Relaxed point defects in ZnTe4Cd3 (P3m1)

Each is one defect in a periodic cell, named by the atoms that it adds and removes. Nearby atoms may have rearranged, and its site needn't be the most stable one. Unless it was free, the lattice is the bulk crystal's, which may come from another functional.

One interstitial H atom (Cd21HTe28Zn7, charge +1), loosely relaxed in r2SCAN+rVV10:
57
Lattice="-9.0332 -7.823 0 -11.2915 3.9115 0 0 0 -14.9346" pbc="T T T"
Zn -11.252 -1.356 -14.868
Zn -2.209 -1.244 -14.861
Zn -13.645 -5.251 -14.834
Zn -9.252 -5.117 -14.835
Zn -6.767 -1.325 -14.842
Zn -9.075 2.367 -14.83
Zn -15.141 -0.932 -14.696
Te -13.565 -5.202 -12.219
Te -9.059 -5.185 -12.231
Te -15.808 -1.304 -12.239
Te -11.291 -1.312 -12.238
Te -6.756 -1.318 -12.225
Te -2.243 -1.292 -12.235
Te -9.017 2.576 -12.23
Cd -18.119 -2.632 -11.259
Cd -11.305 -6.511 -11.205
Cd -13.538 -2.601 -11.18
Cd -9.027 -2.578 -11.19
Cd -4.491 -2.596 -11.194
Cd -11.291 1.296 -11.213
Cd -6.753 1.284 -11.187
Te -11.298 -6.509 -8.408
Te -18.058 -2.598 -8.448
Te -13.539 -2.597 -8.388
Te -9.024 -2.589 -8.398
Te -4.508 -2.594 -8.397
Te -11.298 1.309 -8.416
Te -6.765 1.305 -8.394
Cd -13.55 -5.21 -7.384
Cd -9.033 -5.212 -7.432
Cd -15.81 -1.298 -7.412
Cd -11.281 -1.293 -7.39
Cd -6.769 -1.302 -7.378
Cd -2.249 -1.293 -7.393
Cd -9.036 2.609 -7.429
Te -13.547 -5.198 -4.573
Te -9.043 -5.185 -4.617
Te -15.744 -1.264 -4.588
Te -11.245 -1.281 -4.583
Te -6.736 -1.297 -4.569
Te -2.196 -1.263 -4.581
Te -9.007 2.601 -4.615
Cd -18.022 -2.566 -3.759
Cd -11.286 -6.481 -3.557
Cd -13.494 -2.586 -3.595
Cd -8.995 -2.591 -3.568
Cd -4.448 -2.562 -3.596
Cd -11.252 1.319 -3.554
Cd -6.758 1.311 -3.563
H -19.922 -3.666 -1.643
Te -18.605 -2.905 -0.925
Te -13.474 -2.655 -0.765
Te -4.451 -2.518 -0.762
Te -11.406 -6.479 -0.726
Te -9.008 -2.592 -0.743
Te -11.336 1.22 -0.727
Te -6.8 1.256 -0.74

One interstitial H atom (Cd21HTe28Zn7, charge -1), loosely relaxed in r2SCAN+rVV10:
57
Lattice="-9.0332 -7.823 0 -11.2915 3.9115 0 0 0 -14.9346" pbc="T T T"
Zn -13.567 -5.141 -14.891
Zn -9.012 -6.187 -14.565
Zn -1.368 -0.778 -14.557
H -9.089 -7.753 -13.954
Te -15.857 -1.349 -12.278
Te -6.803 -1.266 -12.297
Te -11.359 -1.235 -12.276
Te -9.037 2.603 -12.295
Te -13.526 -5.207 -12.244
Te -9.055 -5.14 -12.175
Te -2.349 -1.31 -12.192
Cd -4.631 -2.665 -11.274
Cd -9.08 -2.476 -11.271
Cd -6.78 1.333 -11.263
Cd -11.268 -6.529 -11.177
Cd -18.118 -2.625 -11.225
Cd -13.571 -2.592 -11.248
Cd -11.322 1.372 -11.233
Te -9.053 -2.603 -8.453
Te -4.535 -2.599 -8.456
Te -11.311 -6.511 -8.367
Te -18.069 -2.62 -8.412
Te -13.561 -2.589 -8.435
Te -11.307 1.31 -8.417
Te -6.78 1.296 -8.447
Cd -13.589 -5.195 -7.4
Cd -9.03 -5.21 -7.394
Cd -15.82 -1.287 -7.403
Cd -11.296 -1.308 -7.394
Cd -6.795 -1.315 -7.41
Cd -2.282 -1.317 -7.379
Cd -9.033 2.585 -7.4
Te -13.573 -5.188 -4.598
Te -9.027 -5.138 -4.591
Te -15.808 -1.279 -4.6
Te -11.305 -1.297 -4.593
Te -6.8 -1.301 -4.607
Te -2.343 -1.325 -4.575
Te -9.038 2.599 -4.599
Cd -11.273 -6.506 -3.647
Cd -18.082 -2.592 -3.606
Cd -11.332 1.334 -3.599
Cd -13.561 -2.584 -3.531
Cd -6.769 1.3 -3.547
Cd -4.607 -2.624 -3.428
Cd -9.047 -2.527 -3.435
Te -11.378 -6.416 -0.842
Te -17.964 -2.726 -0.795
Te -11.181 1.278 -0.79
Te -9.091 -2.662 -0.673
Te -4.553 -2.588 -0.667
Te -13.584 -2.544 -0.722
Te -6.676 1.241 -0.741
Zn -6.849 -1.427 -0.052
Zn -11.249 -1.308 -0.008
Zn -15.874 -1.223 -0.012
Zn -8.902 2.507 -0.043

One interstitial H atom (Cd42HTe56Zn14, atomic moments summing to 0.5 μB), relaxed in r2SCAN+rVV10:
113
Lattice="0 -15.646 0 -15.8081 3.9115 0 -6.7749 -3.9115 -14.9346" pbc="T T T"
Zn -15.822 -16.933 -14.897
Zn -11.28 -16.938 -14.899
Zn -6.766 -16.94 -14.914
Zn -13.552 -13.075 -14.891
Zn -9.009 -13.054 -14.904
Zn -18.07 -13.024 -14.899
Zn -11.283 -9.271 -14.858
Zn -20.31 -9.128 -14.895
Zn -15.788 -9.108 -14.896
Zn -22.566 -5.214 -14.904
Zn -18.091 -5.202 -14.891
Zn -13.655 -5.129 -14.867
Zn -20.319 -1.305 -14.906
Te -11.285 -16.95 -12.257
Te -6.779 -16.955 -12.268
Te -18.063 -13.03 -12.256
Te -9.024 -13.042 -12.261
Te -20.318 -9.12 -12.253
Te -15.788 -9.114 -12.253
Te -6.773 -9.12 -12.261
Te -9.044 -5.222 -12.292
Te -20.331 -1.301 -12.263
Te -15.808 -1.3 -12.256
Te -13.541 -13.045 -12.248
Te -11.276 -9.13 -12.235
Te -18.07 -5.205 -12.249
Te -13.547 -5.199 -12.241
Cd -20.324 -14.338 -11.245
Cd -15.807 -14.338 -11.237
Cd -11.28 -14.345 -11.231
Cd -6.764 -14.348 -11.241
Cd -18.054 -10.418 -11.243
Cd -13.545 -10.436 -11.227
Cd -9.011 -10.439 -11.224
Cd -20.326 -6.512 -11.234
Cd -15.812 -6.508 -11.228
Cd -11.281 -6.511 -11.242
Cd -6.79 -6.509 -11.247
Cd -18.072 -2.598 -11.236
Cd -13.547 -2.586 -11.222
Cd -9.031 -2.626 -11.246
Te -15.797 -14.339 -8.429
Te -11.281 -14.344 -8.424
Te -6.767 -14.336 -8.433
Te -18.059 -10.421 -8.433
Te -13.542 -10.431 -8.419
Te -9.021 -10.426 -8.416
Te -4.514 -10.429 -8.426
Te -15.801 -6.513 -8.42
Te -11.282 -6.515 -8.43
Te -6.775 -6.518 -8.436
Te -18.058 -2.605 -8.428
Te -13.54 -2.603 -8.414
Te -9.033 -2.609 -8.435
Te -4.514 -2.607 -8.431
Cd -18.06 -13.033 -7.422
Cd -13.538 -13.039 -7.403
Cd -9.025 -13.037 -7.403
Cd -4.512 -13.034 -7.407
Cd -15.801 -9.123 -7.404
Cd -11.284 -9.121 -7.402
Cd -6.765 -9.118 -7.397
Cd -18.064 -5.212 -7.405
Cd -13.539 -5.213 -7.401
Cd -9.026 -5.212 -7.4
Cd -4.516 -5.22 -7.419
Cd -15.803 -1.301 -7.404
Cd -11.279 -1.303 -7.393
Cd -6.778 -1.299 -7.421
Te -13.531 -13.032 -4.594
Te -9.03 -13.026 -4.593
Te -4.512 -13.032 -4.597
Te -15.793 -9.117 -4.595
Te -11.283 -9.117 -4.59
Te -6.762 -9.113 -4.587
Te -2.249 -9.128 -4.594
Te -13.531 -5.21 -4.591
Te -9.013 -5.208 -4.588
Te -4.496 -5.222 -4.605
Te -15.796 -1.304 -4.595
Te -11.275 -1.302 -4.584
Te -6.779 -1.282 -4.608
Te -2.217 -1.278 -4.6
Cd -4.485 -2.582 -3.678
Cd -6.772 -14.327 -3.565
Cd -2.248 -14.316 -3.561
Cd -13.538 -10.424 -3.559
Cd -9.022 -10.418 -3.56
Cd -4.509 -10.425 -3.56
Cd -15.792 -6.51 -3.564
Cd -11.271 -6.508 -3.557
Cd -2.242 -6.52 -3.564
Cd -13.536 -2.602 -3.559
Cd -15.782 1.301 -3.564
Cd -11.28 1.306 -3.557
Cd -6.754 -6.502 -3.544
Cd -9.012 -2.605 -3.543
H -6.29 -3.636 -1.492
Te -4.778 -2.758 -0.847
Te -15.785 1.297 -0.751
Te -2.25 -14.317 -0.747
Te -13.544 -10.427 -0.739
Te -9.045 -10.426 -0.737
Te -4.5 -10.426 -0.737
Te -6.786 -6.573 -0.725
Te -15.784 -6.512 -0.746
Te -11.273 -6.504 -0.738
Te -2.229 -6.537 -0.741
Te -13.548 -2.612 -0.739
Te -9.077 -2.584 -0.725
Te -11.285 1.312 -0.736
Te -6.777 1.349 -0.74
Zn -2.248 -1.298 -0.017
